Relaxed structures: Ti(0001) on Hf-ended SrHfO3(101) (orthorhombic perovskite structure)

The metal film is strained to fit the substrate, and the learned potential PET-MAD placed it. DFT then relaxed the substrate's upper half and the film's two nearest planes, with the rest of the film rigid.

The substrate's slab alone (24 Hf, 72 O and 24 Sr atoms), relaxed in r2SCAN+rVV10:
120
Lattice="0 -8.1393 0 16.3127 0 0 0 0 30.4698" pbc="T T F"
O 6.045 -7.808 5.519
O 14.201 -7.808 5.519
O 6.045 -4.402 5.519
O 14.201 -4.402 5.519
O 2.281 -3.724 5.5
O 10.437 -3.724 5.5
O 2.281 -0.348 5.5
O 10.438 -0.348 5.5
Sr 0.369 -2.035 5.574
Sr 4.061 -2.036 5.59
Sr 8.526 -2.035 5.574
Sr 12.217 -2.036 5.59
Sr 4.154 -6.105 5.717
Sr 7.92 -6.105 5.688
Sr 12.31 -6.105 5.717
Sr 16.077 -6.105 5.688
O 1.788 -6.105 7.154
O 9.945 -6.105 7.154
O 0.062 -3.698 7.348
O 8.219 -3.698 7.348
O 0.062 -0.373 7.348
O 8.219 -0.373 7.348
O 5.749 -2.035 7.35
O 13.905 -2.035 7.35
Hf 2.1 -8.119 7.498
Hf 10.256 -8.119 7.498
Hf 2.1 -4.091 7.498
Hf 6.171 -4.058 7.513
Hf 10.256 -4.091 7.498
Hf 14.327 -4.058 7.513
Hf 6.171 -0.013 7.513
Hf 14.327 -0.013 7.513
O 4.136 -7.763 7.739
O 12.293 -7.763 7.739
O 4.136 -4.447 7.739
O 12.293 -4.447 7.739
O 6.572 -6.105 7.79
O 14.728 -6.105 7.79
O 2.399 -2.035 7.832
O 10.555 -2.035 7.832
Sr 0.141 -2.035 9.475
Sr 4.247 -2.035 9.549
Sr 8.297 -2.035 9.475
Sr 12.403 -2.035 9.549
O 1.866 -7.838 9.585
O 10.022 -7.838 9.585
O 1.866 -4.372 9.585
O 10.022 -4.372 9.585
O 6.409 -3.755 9.592
O 14.565 -3.755 9.592
O 6.409 -0.316 9.592
O 14.565 -0.316 9.592
Sr 4.013 -6.105 9.701
Sr 8.139 -6.105 9.743
Sr 12.169 -6.105 9.701
Sr 16.295 -6.105 9.743
O 5.948 -6.104 11.267
O 14.104 -6.104 11.267
O 4.13 -3.784 11.392
O 12.287 -3.784 11.392
O 1.767 -2.034 11.365
O 9.923 -2.034 11.365
O 4.131 -0.284 11.391
O 12.287 -0.284 11.391
Hf 2.082 -4.062 11.611
Hf 6.18 -4.064 11.605
Hf 10.239 -4.062 11.611
Hf 14.337 -4.064 11.605
Hf 2.082 -0.006 11.611
Hf 6.18 -0.004 11.605
Hf 10.239 -0.006 11.611
Hf 14.337 -0.004 11.605
O 0.053 -7.83 11.862
O 8.209 -7.83 11.862
O 2.426 -6.104 11.901
O 10.583 -6.104 11.901
O 0.053 -4.377 11.862
O 8.209 -4.377 11.862
O 6.386 -2.034 12.01
O 14.542 -2.034 12.01
O 5.926 -7.823 13.66
O 14.083 -7.823 13.66
O 5.925 -4.379 13.66
O 14.081 -4.379 13.66
O 2.293 -3.724 13.673
O 10.45 -3.724 13.673
Sr 4.247 -2.034 13.676
Sr 12.404 -2.034 13.676
O 2.293 -0.345 13.673
O 10.449 -0.345 13.673
Sr 0.014 -6.103 13.838
Sr 8.171 -6.103 13.838
Sr 0.102 -2.034 13.752
Sr 8.259 -2.034 13.752
Sr 4.054 -6.103 13.876
Sr 12.21 -6.103 13.876
O 2.03 -6.103 15.45
O 10.187 -6.103 15.45
O 0.045 -4.026 15.396
O 8.202 -4.026 15.396
O 6.149 -2.033 15.4
O 14.306 -2.033 15.4
O 0.045 -0.04 15.395
O 8.202 -0.04 15.395
Hf 6.145 -8.102 15.587
Hf 14.302 -8.102 15.587
Hf 6.145 -4.102 15.588
Hf 14.302 -4.102 15.588
Hf 2.103 -4.004 15.609
Hf 10.259 -4.004 15.609
Hf 2.103 -0.063 15.608
Hf 10.259 -0.063 15.608
O 4.123 -8.089 15.781
O 12.279 -8.089 15.781
O 4.123 -4.116 15.782
O 12.279 -4.116 15.782
O 6.286 -6.102 15.916
O 14.442 -6.102 15.916
O 2.033 -2.033 16.039
O 10.19 -2.033 16.039

The strained film alone (68 Ti atoms), relaxed in r2SCAN+rVV10:
68
Lattice="0 -8.1393 0 16.3127 0 0 0 0 30.4698" pbc="T T F"
Ti 4.166 -8.078 18.469
Ti 1.287 -7.599 18.469
Ti 14.721 -7.12 18.469
Ti 11.843 -6.641 18.469
Ti 8.964 -6.162 18.469
Ti 6.085 -5.684 18.469
Ti 3.207 -5.205 18.469
Ti 0.328 -4.726 18.469
Ti 13.762 -4.247 18.469
Ti 10.883 -3.768 18.469
Ti 8.004 -3.29 18.469
Ti 5.126 -2.811 18.469
Ti 2.247 -2.332 18.469
Ti 15.681 -1.853 18.469
Ti 12.802 -1.375 18.469
Ti 9.924 -0.896 18.469
Ti 7.045 -0.417 18.469
Ti 13.13 -7.891 20.577
Ti 10.251 -7.412 20.577
Ti 7.373 -6.934 20.577
Ti 4.494 -6.455 20.577
Ti 1.615 -5.976 20.577
Ti 15.049 -5.497 20.577
Ti 12.17 -5.019 20.577
Ti 9.292 -4.54 20.577
Ti 6.413 -4.061 20.577
Ti 3.534 -3.582 20.577
Ti 0.656 -3.104 20.577
Ti 14.089 -2.625 20.577
Ti 11.211 -2.146 20.577
Ti 8.332 -1.667 20.577
Ti 5.453 -1.188 20.577
Ti 2.575 -0.71 20.577
Ti 16.009 -0.231 20.577
Ti 4.16 -8.012 22.931
Ti 1.282 -7.533 22.931
Ti 14.716 -7.054 22.931
Ti 11.837 -6.576 22.931
Ti 8.958 -6.097 22.931
Ti 6.079 -5.618 22.931
Ti 3.201 -5.139 22.931
Ti 0.322 -4.66 22.931
Ti 13.756 -4.182 22.931
Ti 10.877 -3.703 22.931
Ti 7.999 -3.224 22.931
Ti 5.12 -2.745 22.931
Ti 2.241 -2.267 22.931
Ti 15.675 -1.788 22.931
Ti 12.796 -1.309 22.931
Ti 9.918 -0.83 22.931
Ti 7.039 -0.351 22.931
Ti 13.116 -7.693 25.244
Ti 10.238 -7.214 25.244
Ti 7.359 -6.735 25.244
Ti 4.48 -6.256 25.244
Ti 1.601 -5.778 25.244
Ti 15.035 -5.299 25.244
Ti 12.157 -4.82 25.244
Ti 9.278 -4.341 25.244
Ti 6.399 -3.863 25.244
Ti 3.521 -3.384 25.244
Ti 0.642 -2.905 25.244
Ti 14.076 -2.426 25.244
Ti 11.197 -1.947 25.244
Ti 8.318 -1.469 25.244
Ti 5.44 -0.99 25.244
Ti 2.561 -0.511 25.244
Ti 15.995 -0.032 25.244
